Relaxed crystal structures

La2EuS2F4 (I4/mmm), relaxed in r2SCAN:
{"group": "I4/mmm", "cell": {"a": 4.057, "c": 19.748}, "sites": [["La", "4e", 0, 0, 0.3434], ["Eu", "2a", 0, 0, 0], ["S", "4e", 0, 0, 0.1958], ["F", "8g", 0, 0.5, 0.0713]]}

LaEu2F7 (Imm2), relaxed in r2SCAN:
{"group": "Imm2", "cell": {"a": 4.062, "b": 5.965, "c": 12.149}, "sites": [["La", "2a", 0, 0, 0.01], ["Eu", "2a", 0, 0, 0.3137], ["Eu", "2a", 0, 0, 0.6651], ["F", "2b", 0, 0.5, 0.6574], ["F", "4d", 0, 0.246, 0.4842], ["F", "4d", 0, 0.2777, 0.156], ["F", "4d", 0, 0.2311, 0.8409]]}

NaLaEuF6 (P3), relaxed in r2SCAN:
{"group": "P3", "cell": {"a": 6.176, "c": 3.847}, "sites": [["La", "1b", "1/3", "2/3", 0.25], ["Eu", "1c", "2/3", "1/3", 0.7323], ["Na", "1a", 0, 0, -0.0329], ["F", "3d", 0.3764, 0.2995, 0.234], ["F", "3d", 0.6091, 0.7031, 0.7483]]}

KLaEuF6 (P-6), relaxed in r2SCAN:
{"group": "P-6", "cell": {"a": 6.462, "c": 3.78}, "sites": [["K", "1a", 0, 0, 0], ["La", "1d", "1/3", "2/3", 0.5], ["Eu", "1e", "2/3", "1/3", 0], ["F", "3j", 0.0883, 0.4243, 0], ["F", "3k", 0.3739, 0.3033, 0.5]]}

LaEuOF3 (P4/nmm), relaxed in r2SCAN:
{"group": "P4/nmm", "origin": 2, "cell": {"a": 4.087, "c": 11.64}, "sites": [["La", "2c", 0.25, 0.25, 0.1076], ["Eu", "2c", 0.25, 0.25, 0.6254], ["O", "2a", 0.75, 0.25, 0], ["F", "4f", 0.75, 0.25, 0.25], ["F", "2b", 0.75, 0.25, 0.5]]}

RbLaEuF6 (P-6), relaxed in r2SCAN:
{"group": "P-6", "cell": {"a": 6.578, "c": 3.788}, "sites": [["Rb", "1a", 0, 0, 0], ["La", "1d", "1/3", "2/3", 0.5], ["Eu", "1e", "2/3", "1/3", 0], ["F", "3j", 0.0886, 0.4345, 0], ["F", "3k", 0.3808, 0.3107, 0.5]]}

La2EuO2F4 (P-3m1), relaxed in r2SCAN:
{"group": "P-3m1", "cell": {"a": 4.062, "c": 10.122}, "sites": [["Eu", "1a", 0, 0, 0], ["La", "2d", "1/3", "2/3", 0.3506], ["O", "2d", "1/3", "2/3", 0.5872], ["F", "2d", "1/3", "2/3", 0.088], ["F", "2c", 0, 0, 0.2457]]}

RbLaEuF6 (P-62c), relaxed in r2SCAN:
{"group": "P-62c", "cell": {"a": 6.528, "c": 7.668}, "sites": [["La", "2a", 0, 0, 0], ["Eu", "2c", "1/3", "2/3", 0.25], ["Rb", "2d", "2/3", "1/3", 0.25], ["F", "6g", 0.6213, 0, 0], ["F", "6h", 0.2229, 0.9689, 0.25]]}

RbLaEuF6 (P3), relaxed in r2SCAN:
{"group": "P3", "cell": {"a": 6.614, "c": 7.494}, "sites": [["Rb", "1a", 0, 0, 0], ["Rb", "1a", 0, 0, 0.5124], ["La", "1b", "1/3", "2/3", 0.2558], ["Eu", "1b", "1/3", "2/3", 0.7523], ["La", "1c", "2/3", "1/3", 0.002], ["Eu", "1c", "2/3", "1/3", 0.5052], ["F", "3d", 0.0797, 0.4307, 0.0104], ["F", "3d", 0.082, 0.4332, 0.4959], ["F", "3d", 0.3855, 0.3009, 0.2446], ["F", "3d", 0.392, 0.2957, 0.7641]]}
